Relaxed structures from a DFT study of an N vacancy in a stack of amorphous ZrO2 between TiN(001) electrodes with 5.2 more O per nm²

They can include metastable forms and reference structures, such as a clean host or a free molecule. Learned potentials proposed many of the starting structures, and made any amorphous part.

A periodic cell (N64O116Ti65Zr52), relaxed in r2SCAN:
297
Lattice="10.79 0 0 0 10.79 0 -0.3467 -0.4592 28.3002" pbc="T T T"
Ti 5.036 5.858 0.026
Ti 6.694 8.277 0.028
N 10.392 0.423 0.096
N 7.93 2.076 0.112
N 1.29 2.943 0.132
N 2.934 5.449 0.112
N 7.105 6.235 0.145
N 0.45 7.153 0.098
Ti 2.491 7.511 0.076
N 8.768 8.724 0.131
N 6.261 10.382 0.105
N 3.768 1.268 0.217
N 5.454 3.749 0.153
N 9.612 4.56 0.153
N 4.59 7.891 0.242
N 2.136 9.532 0.243
Ti 4.196 9.934 0.167
N 10.009 2.499 2.145
N 8.35 0.015 2.162
Ti 10.442 0.399 2.167
N 1.689 0.845 2.182
Ti 3.726 1.253 2.236
N 5.854 1.675 2.162
Ti 7.966 2.116 2.196
Ti 1.253 2.892 2.204
N 3.352 3.348 2.156
Ti 5.476 3.74 2.226
N 7.523 4.16 2.171
Ti 9.575 4.592 2.187
N 0.87 5.012 2.157
Ti 2.927 5.43 2.219
N 5.02 5.824 2.182
Ti 7.117 6.205 2.234
N 9.178 6.661 2.164
Ti 0.441 7.125 2.2
N 2.515 7.492 2.186
N 6.689 8.319 2.185
Ti 8.808 8.739 2.182
N 0.043 9.16 2.222
Ti 2.065 9.576 2.191
N 4.185 9.977 2.235
Ti 6.278 10.417 2.228
Ti 4.584 7.902 2.261
Ti 8.349 0.009 4.315
N 10.419 0.43 4.303
N 3.773 1.272 4.342
Ti 5.832 1.664 4.304
N 7.926 2.091 4.302
Ti 10.026 2.478 4.304
N 1.285 2.935 4.327
Ti 3.353 3.342 4.328
N 5.438 3.76 4.32
Ti 7.524 4.168 4.332
N 9.591 4.579 4.311
Ti 0.869 5.004 4.327
N 2.942 5.407 4.33
Ti 5.005 5.852 4.314
N 7.109 6.242 4.332
Ti 9.2 6.68 4.302
N 0.455 7.072 4.332
Ti 2.525 7.425 4.327
Ti 6.699 8.318 4.299
N 8.752 8.732 4.316
Ti 4.264 9.985 4.304
N 6.279 10.391 4.325
Ti 1.696 0.923 4.37
N 4.615 7.905 4.356
Ti -0.03 9.144 4.371
N 8.339 0.021 6.439
Ti 10.439 0.433 6.429
Ti 7.948 2.108 6.397
N 10.008 2.506 6.443
Ti 1.267 2.912 6.435
Ti 5.451 3.737 6.405
Ti 9.576 4.599 6.441
Ti 2.953 5.456 6.435
Ti 7.114 6.228 6.437
Ti 8.729 8.703 6.44
Ti 6.227 10.397 6.444
N 1.71 0.845 6.492
Ti 3.784 1.219 6.456
N 5.856 1.681 6.455
N 3.356 3.342 6.476
N 7.513 4.159 6.466
N 0.875 5.005 6.476
N 5.023 5.826 6.461
N 9.164 6.662 6.457
Ti 0.418 7.079 6.453
N 2.528 7.498 6.491
Ti 4.639 7.937 6.465
N 6.684 8.317 6.465
N 0.05 9.15 6.481
N 4.192 9.97 6.465
Ti 2.17 9.566 6.563
N 10.382 0.456 8.451
N 3.812 1.274 8.504
N 7.942 2.084 8.481
N 5.422 3.758 8.48
N 9.591 4.556 8.45
N 2.955 5.428 8.519
N 7.109 6.182 8.509
N 0.402 7.065 8.541
N 4.622 7.873 8.457
N 8.748 8.772 8.464
N 6.257 10.432 8.461
N 1.267 2.927 8.599
Ti -0.037 9.147 8.622
N 2.163 9.581 8.641
Ti 8.322 0.066 8.673
Ti 1.715 0.865 8.652
Ti 3.387 3.366 8.708
Ti 7.545 4.105 8.651
Ti 0.841 5.027 8.743
Ti 2.561 7.469 8.689
Ti 5.8 1.732 8.78
Ti 9.995 2.499 8.836
Ti 5.021 5.797 8.752
Ti 9.068 6.681 9.038
Ti 6.732 8.294 9.05
Ti 4.427 9.907 9.118
O 5.645 8.991 10.441
O 8.126 0.094 10.49
O 1.517 0.852 10.504
O 7.62 3.894 10.503
O 7.801 7.634 10.451
O 2.679 7.682 10.548
O 0.003 9.28 10.468
O 5.89 1.928 10.598
O 3.29 3.264 10.574
O 0.946 4.877 10.575
O 5.149 5.874 10.568
O 10.015 2.528 10.66
O 9.313 5.882 10.669
O 3.87 10.502 10.85
Zr 2 9.633 11.13
Zr 1.345 2.873 11.301
Zr 7.279 5.673 11.554
Zr 7.88 1.99 11.651
Zr 9.143 9.472 11.876
Zr 3.883 6.697 12.11
Zr 4.615 2.772 12.248
Zr 10.601 5.731 12.253
Zr 5.427 9.91 12.331
O 9.242 0.581 12.548
O 10.124 7.723 12.456
O 7.301 9.058 12.524
O 6.206 4.059 12.609
O 2.577 1.965 12.699
O 3.763 8.658 12.724
O 6.015 6.709 12.849
O 6.165 1.016 12.859
O 3.676 4.697 12.912
O 1.786 6.699 12.864
O 1.068 9.948 12.865
O 0.863 4.058 12.983
O 8.69 5.271 13.052
O 8.347 2.611 13.548
O 4.017 0.016 13.937
O 9.245 9.315 14.145
Zr 2.044 0.638 14.184
Zr 0.398 8.268 14.156
O 4.699 2.795 14.276
Zr 2.091 5.24 14.344
O 3.943 6.63 14.274
Zr 5.357 5.008 14.426
Zr 7.388 8.032 14.429
O 5.805 9.193 14.426
O 0.097 6.141 14.475
Zr 9.109 0.874 14.562
O 0.263 1.469 14.637
Zr 8.373 4.216 14.939
O 7.091 6.069 15.023
Zr 3.841 8.72 14.952
Zr 5.405 1.061 15.119
O 1.955 9.443 15.135
O 7.337 0.769 15.723
O 6.626 3.772 15.794
O 2.424 1.505 15.979
O 9.258 2.607 16.002
O 1.045 4.201 16.011
O 2.124 6.677 15.952
O -0.174 8.114 16.062
O 4.284 4.917 16.253
O 9.738 0.034 16.453
O 9.155 5.396 16.482
O 7.36 8.221 16.541
O 4.523 10.293 16.459
Zr 0.537 2.332 16.62
O 4.601 7.729 16.58
Zr 0.244 6.144 16.7
O 4.829 1.993 16.819
Zr 3.399 6.351 17.545
Zr 8.388 1.046 17.628
Zr 5.472 3.697 17.642
Zr 0.048 9.443 17.604
O 1.098 0.436 17.8
Zr 8.044 6.59 17.751
Zr 5.676 9.043 17.785
Zr 3.283 0.981 17.895
O 9.962 7.426 18.241
O 9.959 2.239 18.433
O 1.428 5.922 18.41
O 6.936 -0.143 18.467
O 1.889 2.648 18.488
O 7.214 2.656 18.453
O 1.796 8.742 18.49
O 6.583 5.413 18.562
O 4.019 4.807 18.732
O 4.428 7.619 19.05
O 4.45 10.286 19.015
O 9.641 10.352 19.037
O 7.139 7.967 19.115
O 4.441 2.244 19.191
O 9.223 5.279 19.195
Zr 0.412 1.21 19.705
O 2.358 0.409 19.939
Zr 2.912 3.67 20.007
Zr 8.174 3.735 19.972
Zr 0.056 6.522 19.972
Zr 3.032 9.056 20.024
Zr 5.936 0.91 20.164
Zr 5.894 6.689 20.431
Zr 8.208 9.37 20.503
O 8.008 0.705 20.756
O 10.006 8.216 20.759
O 6.444 2.748 20.979
O 1.651 7.651 21.008
O 6.216 9.758 20.993
O 1.292 2.576 21.097
O 1.734 5.1 21.089
O 9.516 2.884 21.232
O 7.226 5.107 21.237
O 4.551 5.325 21.359
O 0.213 0.242 21.6
O 10.025 5.586 21.646
O 7.287 7.585 21.615
O 4.368 7.836 21.6
O 3.687 2.948 21.692
O 4.667 0.655 21.819
Zr 2.642 1.109 21.991
O 2.728 9.786 21.988
Zr 2.878 6.35 22.337
Zr 0.499 8.946 22.332
Zr 5.57 3.791 22.433
Zr 0.295 4.04 22.406
Zr 9.046 1.142 22.498
O 8.901 9.747 22.454
Zr 5.011 9.568 22.662
Zr 8.264 6.213 22.762
O 7.73 2.393 23.495
O 9.993 7.643 23.56
O 1.929 7.757 23.566
O 10.401 2.504 23.684
O 6.701 5.108 23.739
O 2.123 1.808 23.839
O 1.473 5.141 23.789
O 9.534 4.949 24.05
O 3.98 5.692 23.986
O 6.616 9.934 23.973
O 1.048 10.085 24.035
O 4.88 2.87 24.063
O 7.525 7.403 24.305
O 3.956 -0.212 24.37
O 9.427 0.293 24.424
O 4.65 8.226 24.396
Zr 8.6 9.187 24.484
Zr 8.629 3.326 24.938
Zr 5.705 6.529 24.926
Zr 0.463 1.055 24.968
Zr 2.459 9.015 25.064
Zr 3.796 1.751 25.163
Zr -0.239 6.433 25.281
Zr 2.722 5.164 25.577
Zr 5.644 9.808 25.785
O 9.958 8.278 26.024
O 1.973 7.09 26.186
O 2.011 1.142 26.325
O 9.816 2.176 26.3
O 0.693 4.767 26.324
O 7.756 10.084 26.331
O 5.324 1.012 26.413
O 3.168 3.35 26.364
O 7.229 3.643 26.35
O 4.618 5.613 26.445
O 8.968 5.908 26.409
O 6.178 7.881 26.493
O 0.829 9.951 26.534
O 3.761 9.405 26.612
Ti -0.253 8.816 27.76
Ti 1.439 0.349 27.966
Ti 7.155 3.692 28.113
Ti 7.966 10.32 28.129
Ti 9.681 2.063 28.163
Ti 0.527 4.532 28.165
Ti 8.834 6.21 28.177
Ti 5.491 1.242 28.288
Ti 2.983 2.905 28.272
